Relaxed structures from a DFT study of Ni on Ta's site at the coherent twin boundary on (112) in Ta (Im-3m)

They can include metastable forms and reference structures, such as a clean host or a free molecule. Learned potentials proposed many of the starting structures, and made any amorphous part.

A guest at one site (NiTa155), relaxed in r2SCAN with the slip held:
156
Lattice="0 -9.348 0 8.5867 4.674 0 0 0 35.1495" pbc="T T T"
Ta 0.501 -7.011 0.672
Ta 3.362 -7.011 0.669
Ta 0.503 -2.337 0.676
Ta 3.364 -2.337 0.674
Ta 6.225 -2.337 0.672
Ta 6.227 2.337 0.674
Ta 2.411 -4.675 2.028
Ta 5.276 -4.673 2.021
Ta 8.137 -4.671 2.024
Ta 2.411 0.001 2.028
Ta 5.276 -0.001 2.021
Ta 8.137 -0.003 2.024
Ta 1.441 -7.011 3.378
Ta 1.455 -2.337 3.38
Ta 4.311 -2.337 3.38
Ta 7.174 -2.337 3.388
Ta 4.315 2.337 3.359
Ta 7.179 2.337 3.375
Ta 0.488 -4.677 4.738
Ta 3.347 -4.678 4.739
Ta 6.209 -4.67 4.723
Ta 0.488 0.003 4.738
Ta 3.347 0.004 4.739
Ta 6.209 -0.004 4.723
Ta 2.401 -7.011 6.066
Ta 2.378 -2.337 6.085
Ta 5.247 -2.337 6.088
Ta 8.118 -2.337 6.101
Ta 5.225 2.337 6.066
Ta 8.118 2.337 6.087
Ta 1.396 -4.714 7.391
Ta 4.265 -4.694 7.397
Ta 7.132 -4.708 7.361
Ta 1.396 0.04 7.391
Ta 4.265 0.021 7.397
Ta 7.132 0.034 7.361
Ni 0.562 -7.011 8.647
Ta 3.348 -7.011 8.792
Ta 0.573 -2.337 8.784
Ta 3.456 -2.337 8.775
Ta 6.371 -2.337 8.751
Ta 6.27 2.337 8.781
Ta 2.009 -4.704 10.111
Ta 4.877 -4.674 10.117
Ta 7.733 -4.662 10.077
Ta 2.009 0.03 10.111
Ta 4.877 0.001 10.117
Ta 7.733 -0.012 10.077
Ta 0.067 -7.011 11.385
Ta 0.01 -2.337 11.502
Ta 2.872 -2.337 11.501
Ta 5.766 -2.337 11.476
Ta 5.738 2.337 11.534
Ta 2.912 -7.011 11.56
Ta 0.96 -4.691 12.785
Ta 3.831 -4.659 12.819
Ta 6.701 -4.659 12.806
Ta 0.96 0.017 12.785
Ta 3.831 -0.015 12.819
Ta 6.701 -0.015 12.806
Ta 7.671 -2.337 14.14
Ta 1.923 -7.011 14.167
Ta 1.934 -2.337 14.15
Ta 4.803 -2.337 14.165
Ta 4.792 2.337 14.186
Ta 7.658 2.337 14.157
Ta 0.026 -4.678 15.503
Ta 2.89 -4.67 15.514
Ta 5.755 -4.669 15.516
Ta 0.026 0.004 15.503
Ta 2.89 -0.004 15.514
Ta 5.755 -0.005 15.516
Ta 0.973 -7.011 16.858
Ta 3.84 -7.011 16.872
Ta 0.976 -2.337 16.853
Ta 3.835 -2.337 16.868
Ta 6.697 -2.337 16.866
Ta 6.702 2.337 16.855
Ta 1.923 -4.674 18.212
Ta 4.786 -4.671 18.221
Ta 7.647 -4.673 18.215
Ta 1.923 0 18.212
Ta 4.786 -0.003 18.221
Ta 7.647 -0.001 18.215
Ta 0.009 -7.011 19.565
Ta 2.872 -7.011 19.567
Ta 0.008 -2.337 19.562
Ta 2.868 -2.337 19.57
Ta 5.732 -2.337 19.571
Ta 5.734 2.337 19.567
Ta 0.96 -4.673 20.916
Ta 3.822 -4.674 20.921
Ta 6.685 -4.674 20.919
Ta 0.96 -0.001 20.916
Ta 3.822 0 20.921
Ta 6.685 0 20.919
Ta 1.92 -7.011 22.268
Ta 1.919 -2.337 22.271
Ta 4.782 -2.337 22.274
Ta 7.645 -2.337 22.271
Ta 4.782 2.337 22.273
Ta 7.643 2.337 22.271
Ta 0.024 -4.674 23.626
Ta 2.886 -4.674 23.628
Ta 5.748 -4.674 23.629
Ta 0.024 0 23.626
Ta 2.886 0 23.628
Ta 5.748 0 23.629
Ta 0.976 -7.011 24.936
Ta 3.838 -7.011 24.937
Ta 0.976 -2.337 24.936
Ta 3.838 -2.337 24.937
Ta 6.7 -2.337 24.936
Ta 6.701 2.337 24.937
Ta 1.835 -4.675 26.343
Ta 4.698 -4.674 26.344
Ta 7.56 -4.674 26.343
Ta 1.835 0.001 26.343
Ta 4.698 0 26.344
Ta 7.56 0 26.343
Ta 0.413 -7.011 27.693
Ta 3.275 -7.011 27.694
Ta 0.413 -2.337 27.693
Ta 3.276 -2.337 27.694
Ta 6.138 -2.337 27.693
Ta 6.137 2.337 27.694
Ta 2.424 -4.673 29.097
Ta 5.286 -4.674 29.098
Ta 8.148 -4.674 29.098
Ta 2.424 -0.001 29.097
Ta 5.286 0 29.098
Ta 8.148 0 29.098
Ta 1.473 -7.011 30.409
Ta 1.473 -2.337 30.408
Ta 4.336 -2.337 30.409
Ta 7.198 -2.337 30.407
Ta 4.335 2.337 30.408
Ta 7.197 2.337 30.407
Ta 0.508 -4.674 31.765
Ta 3.371 -4.674 31.765
Ta 6.233 -4.674 31.764
Ta 0.508 0 31.765
Ta 3.371 0 31.765
Ta 6.233 0 31.764
Ta 2.413 -7.011 33.118
Ta 2.412 -2.337 33.119
Ta 5.274 -2.337 33.118
Ta 8.137 -2.337 33.117
Ta 5.275 2.337 33.117
Ta 8.137 2.337 33.117
Ta 1.454 -4.674 34.47
Ta 4.316 -4.673 34.467
Ta 7.178 -4.674 34.468
Ta 1.454 0 34.47
Ta 4.316 -0.001 34.467
Ta 7.178 0 34.468

A guest at one site (NiTa155), relaxed in r2SCAN with the slip held:
156
Lattice="0 -9.348 0 8.5867 4.674 0 0 0 35.1495" pbc="T T T"
Ta 0.488 -7.011 0.668
Ta 3.351 -7.01 0.674
Ta 0.488 -2.337 0.668
Ta 3.351 -2.338 0.674
Ta 6.215 -2.338 0.672
Ta 6.215 2.338 0.672
Ta 2.408 -4.674 2.023
Ta 5.263 -4.674 2.03
Ta 8.126 -4.674 2.029
Ta 2.393 0 2.025
Ta 5.268 0 2.009
Ta 8.133 0 2.032
Ta 1.453 -7.011 3.375
Ta 1.453 -2.337 3.375
Ta 4.315 -2.336 3.386
Ta 7.181 -2.349 3.38
Ta 4.315 2.336 3.386
Ta 7.181 2.349 3.38
Ta 0.51 -4.674 4.727
Ta 3.366 -4.674 4.734
Ta 6.248 -4.674 4.743
Ta 0.521 0 4.721
Ta 3.363 0 4.681
Ta 6.198 0 4.713
Ta 8.124 -2.323 6.047
Ta 8.124 2.323 6.047
Ta 2.395 -7.038 6.068
Ta 2.395 -2.31 6.068
Ta 5.265 -2.341 6.08
Ta 5.265 2.341 6.08
Ni 1.527 0 7.231
Ta 1.455 -4.674 7.366
Ta 4.331 -4.674 7.371
Ta 7.305 -4.674 7.411
Ta 4.27 0 7.354
Ta 7.174 0 7.363
Ta 0.588 -7.042 8.715
Ta 0.588 -2.306 8.715
Ta 3.448 -7.016 8.772
Ta 3.448 -2.332 8.772
Ta 6.318 -2.335 8.768
Ta 6.318 2.335 8.768
Ta 1.939 0 10.005
Ta 1.994 -4.674 10.1
Ta 4.834 -4.674 10.133
Ta 4.862 0 10.08
Ta 7.753 0 10.093
Ta 7.636 -4.674 10.178
Ta 2.838 -7.043 11.486
Ta 2.838 -2.304 11.486
Ta 5.704 -2.332 11.508
Ta 8.574 -2.342 11.481
Ta 5.704 2.332 11.508
Ta 8.574 2.342 11.481
Ta 0.941 -4.674 12.803
Ta 3.795 -4.674 12.816
Ta 6.66 -4.674 12.834
Ta 0.958 0 12.778
Ta 3.823 0 12.794
Ta 6.68 0 12.82
Ta 1.922 -7.016 14.156
Ta 1.922 -2.332 14.156
Ta 4.781 -2.332 14.169
Ta 7.648 -2.335 14.166
Ta 4.781 2.332 14.169
Ta 7.648 2.335 14.166
Ta 0.021 -4.674 15.516
Ta 2.885 -4.674 15.514
Ta 5.748 -4.674 15.52
Ta 0.026 0 15.51
Ta 2.886 0 15.514
Ta 5.746 0 15.527
Ta 0.983 -7.012 16.864
Ta 3.843 -7.013 16.868
Ta 0.983 -2.335 16.864
Ta 3.843 -2.335 16.868
Ta 6.708 -2.338 16.874
Ta 6.708 2.338 16.874
Ta 1.936 -4.674 18.213
Ta 4.799 -4.674 18.22
Ta 7.66 -4.674 18.224
Ta 1.935 0 18.218
Ta 4.797 0 18.225
Ta 7.66 0 18.223
Ta 0.025 -7.011 19.572
Ta 2.887 -7.011 19.571
Ta 0.025 -2.337 19.572
Ta 2.887 -2.337 19.571
Ta 5.75 -2.337 19.575
Ta 5.75 2.337 19.575
Ta 0.982 -4.674 20.921
Ta 3.844 -4.674 20.923
Ta 6.706 -4.674 20.925
Ta 0.982 0 20.923
Ta 3.844 0 20.925
Ta 6.707 0 20.925
Ta 1.941 -7.011 22.274
Ta 1.941 -2.337 22.274
Ta 4.803 -2.337 22.277
Ta 7.666 -2.337 22.278
Ta 4.803 2.337 22.277
Ta 7.666 2.337 22.278
Ta 0.043 -4.674 23.632
Ta 2.905 -4.674 23.631
Ta 5.768 -4.674 23.633
Ta 0.044 0 23.632
Ta 2.906 0 23.631
Ta 5.768 0 23.633
Ta 0.994 -7.011 24.942
Ta 3.857 -7.011 24.942
Ta 0.994 -2.337 24.942
Ta 3.857 -2.337 24.942
Ta 6.718 -2.337 24.944
Ta 6.718 2.337 24.944
Ta 1.845 -4.674 26.346
Ta 4.707 -4.674 26.346
Ta 7.57 -4.674 26.347
Ta 1.845 0 26.344
Ta 4.707 0 26.347
Ta 7.568 0 26.346
Ta 0.402 -7.011 27.697
Ta 3.264 -7.011 27.694
Ta 0.402 -2.337 27.697
Ta 3.264 -2.337 27.694
Ta 6.126 -2.337 27.696
Ta 6.126 2.337 27.696
Ta 2.403 -4.674 29.102
Ta 5.266 -4.674 29.103
Ta 8.127 -4.674 29.103
Ta 2.403 0 29.101
Ta 5.266 0 29.103
Ta 8.128 0 29.103
Ta 1.452 -7.01 30.411
Ta 1.452 -2.338 30.411
Ta 4.314 -2.336 30.411
Ta 7.177 -2.337 30.412
Ta 4.314 2.336 30.411
Ta 7.177 2.337 30.412
Ta 0.486 -4.674 31.768
Ta 3.349 -4.674 31.766
Ta 6.211 -4.674 31.769
Ta 0.488 0 31.764
Ta 3.349 0 31.767
Ta 6.211 0 31.768
Ta 2.387 -7.01 33.117
Ta 2.387 -2.338 33.117
Ta 5.25 -2.338 33.118
Ta 8.112 -2.338 33.119
Ta 5.25 2.338 33.118
Ta 8.112 2.338 33.119
Ta 1.439 -4.674 34.472
Ta 4.299 -4.674 34.472
Ta 7.161 -4.674 34.473
Ta 1.436 0 34.469
Ta 4.298 0 34.47
Ta 7.16 0 34.477

A guest at one site (NiTa155), relaxed in r2SCAN with the slip held:
156
Lattice="0 -9.348 0 8.5867 4.674 0 0 0 35.1495" pbc="T T T"
Ta 0.5 -7.011 0.689
Ta 3.35 -7.011 0.68
Ta 0.498 -2.337 0.677
Ta 3.361 -2.337 0.677
Ta 6.219 -2.337 0.68
Ta 6.22 2.337 0.654
Ta 2.404 -4.677 2.037
Ta 5.263 -4.68 2.034
Ta 8.131 -4.666 2.023
Ta 2.404 0.003 2.037
Ta 5.263 0.006 2.034
Ta 8.131 -0.008 2.023
Ta 4.311 2.337 3.349
Ta 1.468 -7.011 3.408
Ta 1.447 -2.337 3.38
Ta 4.304 -2.337 3.378
Ta 7.186 -2.337 3.381
Ta 7.143 2.337 3.355
Ta 0.478 -4.661 4.698
Ta 3.344 -4.698 4.728
Ta 6.211 -4.673 4.718
Ta 0.478 -0.013 4.698
Ta 3.344 0.024 4.728
Ta 6.211 -0.001 4.718
Ni 2.401 -7.011 6.047
Ta 2.392 -2.337 6.057
Ta 5.257 -2.337 6.055
Ta 8.152 -2.337 6.054
Ta 5.216 2.337 6.053
Ta 8.108 2.337 6.059
Ta 1.447 -4.694 7.325
Ta 1.447 0.02 7.325
Ta 4.301 -4.678 7.368
Ta 7.168 -4.677 7.357
Ta 4.301 0.004 7.368
Ta 7.168 0.003 7.357
Ta 3.416 -7.011 8.724
Ta 0.584 -2.337 8.746
Ta 3.449 -2.337 8.744
Ta 6.281 2.337 8.744
Ta 0.582 -7.011 8.761
Ta 6.342 -2.337 8.756
Ta 2.019 -4.683 10.082
Ta 4.878 -4.673 10.087
Ta 7.744 -4.681 10.099
Ta 2.019 0.009 10.082
Ta 4.878 -0.001 10.087
Ta 7.744 0.007 10.099
Ta 0.016 -7.011 11.499
Ta 2.877 -7.011 11.492
Ta 0.011 -2.337 11.502
Ta 2.873 -2.337 11.494
Ta 5.736 -2.337 11.501
Ta 5.737 2.337 11.504
Ta 0.966 -4.674 12.809
Ta 3.828 -4.674 12.807
Ta 6.688 -4.672 12.814
Ta 0.966 0 12.809
Ta 3.828 0 12.807
Ta 6.688 -0.002 12.814
Ta 1.932 -7.011 14.159
Ta 1.93 -2.337 14.164
Ta 4.792 -2.337 14.166
Ta 7.655 -2.337 14.168
Ta 4.791 2.337 14.166
Ta 7.652 2.337 14.165
Ta 0.023 -4.673 15.519
Ta 2.885 -4.674 15.516
Ta 5.747 -4.674 15.518
Ta 0.023 -0.001 15.519
Ta 2.885 0 15.516
Ta 5.747 0 15.518
Ta 0.976 -7.011 16.867
Ta 3.838 -7.011 16.867
Ta 0.978 -2.337 16.868
Ta 3.839 -2.337 16.867
Ta 6.702 -2.337 16.87
Ta 6.701 2.337 16.87
Ta 1.924 -4.674 18.22
Ta 4.787 -4.674 18.22
Ta 7.65 -4.674 18.221
Ta 1.924 0 18.22
Ta 4.787 0 18.22
Ta 7.65 0 18.221
Ta 0.01 -7.011 19.572
Ta 2.873 -7.011 19.573
Ta 0.012 -2.337 19.573
Ta 2.873 -2.337 19.573
Ta 5.735 -2.337 19.574
Ta 5.736 2.337 19.574
Ta 0.966 -4.674 20.924
Ta 3.828 -4.674 20.925
Ta 6.69 -4.674 20.925
Ta 0.966 0 20.924
Ta 3.828 0 20.925
Ta 6.69 0 20.925
Ta 1.925 -7.011 22.276
Ta 1.925 -2.337 22.276
Ta 4.787 -2.337 22.276
Ta 7.649 -2.337 22.277
Ta 4.787 2.337 22.276
Ta 7.649 2.337 22.276
Ta 0.028 -4.674 23.633
Ta 2.89 -4.674 23.633
Ta 5.752 -4.674 23.633
Ta 0.028 0 23.633
Ta 2.89 0 23.633
Ta 5.752 0 23.633
Ta 0.979 -7.011 24.941
Ta 3.842 -7.011 24.942
Ta 0.981 -2.337 24.943
Ta 3.843 -2.337 24.942
Ta 6.704 -2.337 24.942
Ta 6.705 2.337 24.942
Ta 1.836 -4.674 26.348
Ta 4.699 -4.674 26.347
Ta 7.561 -4.674 26.348
Ta 1.836 0 26.348
Ta 4.699 0 26.347
Ta 7.561 0 26.348
Ta 0.409 -7.011 27.697
Ta 3.271 -7.011 27.7
Ta 0.409 -2.337 27.699
Ta 3.271 -2.337 27.698
Ta 6.133 -2.337 27.698
Ta 6.134 2.337 27.698
Ta 2.417 -4.673 29.104
Ta 5.279 -4.675 29.102
Ta 8.142 -4.674 29.103
Ta 2.417 -0.001 29.104
Ta 5.279 0.001 29.102
Ta 8.142 0 29.103
Ta 1.466 -7.011 30.412
Ta 1.468 -2.337 30.415
Ta 4.33 -2.337 30.413
Ta 7.191 -2.337 30.412
Ta 4.329 2.337 30.413
Ta 7.192 2.337 30.412
Ta 0.501 -4.675 31.768
Ta 3.363 -4.673 31.77
Ta 6.225 -4.673 31.766
Ta 0.501 0.001 31.768
Ta 3.363 -0.001 31.77
Ta 6.225 -0.001 31.766
Ta 2.402 -7.011 33.123
Ta 2.407 -2.337 33.125
Ta 5.266 -2.337 33.121
Ta 8.127 -2.337 33.121
Ta 5.265 2.337 33.116
Ta 8.129 2.337 33.122
Ta 1.446 -4.677 34.475
Ta 4.308 -4.674 34.473
Ta 7.173 -4.674 34.469
Ta 1.446 0.003 34.475
Ta 4.308 0 34.473
Ta 7.173 0 34.469

A guest at one site (NiTa155), relaxed in r2SCAN with the slip held:
156
Lattice="0 -9.348 0 8.5867 4.674 0 0 0 35.1495" pbc="T T T"
Ta 0.478 -6.998 0.653
Ta 3.342 -7.04 0.683
Ta 0.478 -2.35 0.653
Ta 3.342 -2.308 0.683
Ta 6.209 -2.34 0.672
Ta 6.209 2.34 0.672
Ta 2.406 -4.674 2.004
Ta 5.274 -4.674 2.002
Ta 8.173 -4.674 2.008
Ni 2.404 0 2.002
Ta 5.232 0 1.998
Ta 8.127 0 2.007
Ta 1.467 -7.041 3.324
Ta 1.467 -2.307 3.324
Ta 7.191 -2.336 3.34
Ta 7.191 2.336 3.34
Ta 4.333 -2.349 3.354
Ta 4.333 2.349 3.354
Ta 3.355 0 4.648
Ta 0.508 -4.674 4.676
Ta 3.362 -4.674 4.679
Ta 6.251 -4.674 4.697
Ta 0.503 0 4.705
Ta 6.218 0 4.674
Ta 2.404 -7.017 6.022
Ta 2.404 -2.331 6.022
Ta 5.262 -2.332 6.031
Ta 8.13 -2.342 6.029
Ta 5.262 2.332 6.031
Ta 8.13 2.342 6.029
Ta 1.444 -4.674 7.343
Ta 4.306 -4.674 7.34
Ta 1.456 0 7.333
Ta 4.306 0 7.334
Ta 7.174 0 7.34
Ta 7.169 -4.674 7.361
Ta 0.587 -7.012 8.746
Ta 3.448 -7.014 8.747
Ta 0.587 -2.336 8.746
Ta 3.448 -2.334 8.747
Ta 6.309 -2.336 8.75
Ta 6.309 2.336 8.75
Ta 2.019 -4.674 10.101
Ta 4.881 -4.674 10.096
Ta 7.74 -4.674 10.104
Ta 2.014 0 10.093
Ta 4.881 0 10.101
Ta 7.743 0 10.095
Ta 0.01 -7.009 11.504
Ta 2.872 -7.013 11.503
Ta 0.01 -2.339 11.504
Ta 2.872 -2.335 11.503
Ta 5.734 -2.337 11.506
Ta 5.734 2.337 11.506
Ta 0.962 -4.674 12.813
Ta 3.823 -4.674 12.812
Ta 6.686 -4.674 12.816
Ta 0.963 0 12.813
Ta 3.825 0 12.814
Ta 6.688 0 12.813
Ta 1.927 -7.011 14.17
Ta 1.927 -2.337 14.17
Ta 4.789 -2.337 14.171
Ta 7.651 -2.337 14.171
Ta 4.789 2.337 14.171
Ta 7.651 2.337 14.171
Ta 0.023 -4.674 15.523
Ta 2.885 -4.674 15.523
Ta 5.747 -4.674 15.523
Ta 0.023 0 15.522
Ta 2.885 0 15.523
Ta 5.748 0 15.524
Ta 0.978 -7.011 16.874
Ta 3.839 -7.011 16.874
Ta 0.978 -2.337 16.874
Ta 3.839 -2.337 16.874
Ta 6.702 -2.337 16.875
Ta 6.702 2.337 16.875
Ta 1.926 -4.674 18.227
Ta 4.788 -4.674 18.226
Ta 7.651 -4.674 18.227
Ta 1.926 0 18.227
Ta 4.789 0 18.227
Ta 7.65 0 18.227
Ta 0.013 -7.011 19.58
Ta 2.875 -7.011 19.58
Ta 0.013 -2.337 19.58
Ta 2.875 -2.337 19.58
Ta 5.738 -2.337 19.58
Ta 5.738 2.337 19.58
Ta 0.968 -4.674 20.931
Ta 3.83 -4.674 20.931
Ta 6.692 -4.674 20.931
Ta 0.968 0 20.931
Ta 3.83 0 20.932
Ta 6.692 0 20.931
Ta 1.926 -7.011 22.284
Ta 1.926 -2.337 22.284
Ta 4.789 -2.337 22.283
Ta 7.651 -2.337 22.283
Ta 4.789 2.337 22.283
Ta 7.651 2.337 22.283
Ta 0.03 -4.674 23.641
Ta 2.892 -4.674 23.641
Ta 5.754 -4.674 23.639
Ta 0.029 0 23.641
Ta 2.892 0 23.641
Ta 5.754 0 23.639
Ta 6.705 -2.337 24.949
Ta 6.705 2.337 24.949
Ta 0.981 -7.011 24.951
Ta 3.843 -7.011 24.95
Ta 0.981 -2.337 24.951
Ta 3.843 -2.337 24.95
Ta 1.834 -4.674 26.357
Ta 4.696 -4.674 26.355
Ta 7.558 -4.674 26.357
Ta 1.836 0 26.356
Ta 4.698 0 26.354
Ta 7.559 0 26.354
Ta 0.404 -7.013 27.706
Ta 3.264 -7.01 27.707
Ta 0.404 -2.335 27.706
Ta 3.264 -2.338 27.707
Ta 6.128 -2.338 27.703
Ta 6.128 2.338 27.703
Ta 2.411 -4.674 29.116
Ta 5.273 -4.674 29.111
Ta 8.137 -4.674 29.115
Ta 2.409 0 29.114
Ta 5.271 0 29.107
Ta 8.134 0 29.113
Ta 1.458 -7.013 30.423
Ta 1.458 -2.335 30.423
Ta 4.321 -2.338 30.422
Ta 7.185 -2.337 30.417
Ta 4.321 2.338 30.422
Ta 7.185 2.337 30.417
Ta 0.494 -4.674 31.779
Ta 3.356 -4.674 31.78
Ta 6.214 -4.674 31.779
Ta 0.496 0 31.791
Ta 3.348 0 31.784
Ta 6.217 0 31.757
Ta 2.391 -7.014 33.141
Ta 2.391 -2.334 33.141
Ta 5.25 -2.33 33.136
Ta 8.118 -2.344 33.127
Ta 5.25 2.33 33.136
Ta 8.118 2.344 33.127
Ta 1.44 -4.674 34.481
Ta 4.295 -4.674 34.48
Ta 7.177 -4.674 34.48
Ta 1.455 0 34.51
Ta 4.304 0 34.454
Ta 7.134 0 34.461

A guest at one site (NiTa155), relaxed in r2SCAN with the slip held:
156
Lattice="0 -9.348 0 8.5867 4.674 0 0 0 35.1495" pbc="T T T"
Ni 0.495 -7.011 0.655
Ta 3.322 -7.011 0.653
Ta 0.495 -2.337 0.655
Ta 3.363 -2.337 0.652
Ta 6.255 -2.337 0.656
Ta 6.215 2.337 0.657
Ta 2.425 -4.659 2.002
Ta 5.281 -4.676 1.987
Ta 8.146 -4.646 1.978
Ta 2.425 -0.015 2.002
Ta 5.281 0.002 1.987
Ta 8.146 -0.028 1.978
Ta 1.444 -7.011 3.299
Ta 1.458 -2.337 3.329
Ta 4.348 -2.337 3.347
Ta 4.309 2.337 3.329
Ta 7.19 2.337 3.329
Ta 7.18 -2.337 3.352
Ta 0.505 -4.678 4.668
Ta 3.362 -4.68 4.679
Ta 6.231 -4.668 4.673
Ta 0.505 0.004 4.668
Ta 3.362 0.006 4.679
Ta 6.231 -0.006 4.673
Ta 2.396 -7.011 6.022
Ta 2.395 -2.337 6.034
Ta 8.128 -2.337 6.028
Ta 5.261 2.337 6.034
Ta 8.119 2.337 6.033
Ta 5.258 -2.337 6.052
Ta 1.445 -4.675 7.344
Ta 4.306 -4.674 7.348
Ta 7.171 -4.673 7.344
Ta 1.445 0.001 7.344
Ta 4.306 0 7.348
Ta 7.171 -0.001 7.344
Ta 0.588 -7.011 8.747
Ta 3.449 -7.011 8.748
Ta 0.584 -2.337 8.746
Ta 3.448 -2.337 8.748
Ta 6.313 -2.337 8.754
Ta 6.311 2.337 8.751
Ta 2.017 -4.675 10.102
Ta 4.879 -4.675 10.102
Ta 7.741 -4.674 10.1
Ta 2.017 0.001 10.102
Ta 4.879 0.001 10.102
Ta 7.741 0 10.1
Ta 0.011 -7.011 11.505
Ta 2.873 -7.011 11.506
Ta 0.01 -2.337 11.504
Ta 2.872 -2.337 11.506
Ta 5.735 -2.337 11.507
Ta 5.735 2.337 11.505
Ta 0.961 -4.675 12.816
Ta 3.823 -4.673 12.816
Ta 6.685 -4.674 12.816
Ta 0.961 0.001 12.816
Ta 3.823 -0.001 12.816
Ta 6.685 0 12.816
Ta 1.926 -7.011 14.172
Ta 1.926 -2.337 14.172
Ta 4.788 -2.337 14.173
Ta 7.651 -2.337 14.172
Ta 4.788 2.337 14.173
Ta 7.651 2.337 14.172
Ta 0.022 -4.674 15.525
Ta 2.884 -4.674 15.525
Ta 5.746 -4.674 15.525
Ta 0.022 0 15.525
Ta 2.884 0 15.525
Ta 5.746 0 15.525
Ta 0.977 -7.011 16.876
Ta 3.84 -7.011 16.877
Ta 0.977 -2.337 16.877
Ta 3.84 -2.337 16.877
Ta 6.702 -2.337 16.876
Ta 6.702 2.337 16.876
Ta 1.926 -4.674 18.229
Ta 4.789 -4.674 18.229
Ta 7.651 -4.674 18.229
Ta 1.926 0 18.229
Ta 4.789 0 18.229
Ta 7.651 0 18.229
Ta 0.013 -7.011 19.582
Ta 2.876 -7.011 19.582
Ta 0.014 -2.337 19.582
Ta 2.876 -2.337 19.583
Ta 5.738 -2.337 19.582
Ta 5.738 2.337 19.582
Ta 0.969 -4.674 20.934
Ta 3.831 -4.674 20.934
Ta 6.693 -4.674 20.933
Ta 0.969 0 20.934
Ta 3.831 0 20.934
Ta 6.693 0 20.933
Ta 1.926 -7.011 22.286
Ta 1.926 -2.337 22.286
Ta 4.789 -2.337 22.286
Ta 7.651 -2.337 22.286
Ta 4.789 2.337 22.285
Ta 7.651 2.337 22.286
Ta 0.03 -4.675 23.643
Ta 2.892 -4.674 23.643
Ta 5.755 -4.675 23.643
Ta 0.03 0.001 23.643
Ta 2.892 0 23.643
Ta 5.755 0.001 23.643
Ta 0.98 -7.011 24.954
Ta 3.842 -7.011 24.951
Ta 0.98 -2.337 24.955
Ta 3.843 -2.337 24.953
Ta 6.704 -2.337 24.953
Ta 6.705 2.337 24.952
Ta 1.836 -4.674 26.358
Ta 4.698 -4.673 26.356
Ta 7.56 -4.673 26.357
Ta 1.836 0 26.358
Ta 4.698 -0.001 26.356
Ta 7.56 -0.001 26.357
Ta 0.403 -7.011 27.712
Ta 3.265 -7.011 27.705
Ta 0.407 -2.337 27.713
Ta 3.266 -2.337 27.708
Ta 6.128 -2.337 27.71
Ta 6.13 2.337 27.711
Ta 2.406 -4.675 29.115
Ta 5.272 -4.674 29.111
Ta 8.133 -4.673 29.115
Ta 2.406 0.001 29.115
Ta 5.272 0 29.111
Ta 8.133 -0.001 29.115
Ta 1.45 -7.011 30.431
Ta 1.458 -2.337 30.426
Ta 4.316 -2.337 30.425
Ta 7.182 -2.337 30.436
Ta 4.32 2.337 30.407
Ta 7.183 2.337 30.425
Ta 0.486 -4.678 31.791
Ta 3.346 -4.68 31.785
Ta 6.215 -4.668 31.78
Ta 0.486 0.004 31.791
Ta 3.346 0.006 31.785
Ta 6.215 -0.006 31.78
Ta 2.397 -7.011 33.107
Ta 2.387 -2.337 33.13
Ta 5.268 -2.337 33.13
Ta 5.229 2.337 33.112
Ta 8.119 2.337 33.13
Ta 8.133 -2.337 33.16
Ta 1.431 -4.702 34.481
Ta 4.296 -4.672 34.472
Ta 7.153 -4.689 34.457
Ta 1.431 0.028 34.481
Ta 4.296 -0.002 34.472
Ta 7.153 0.015 34.457
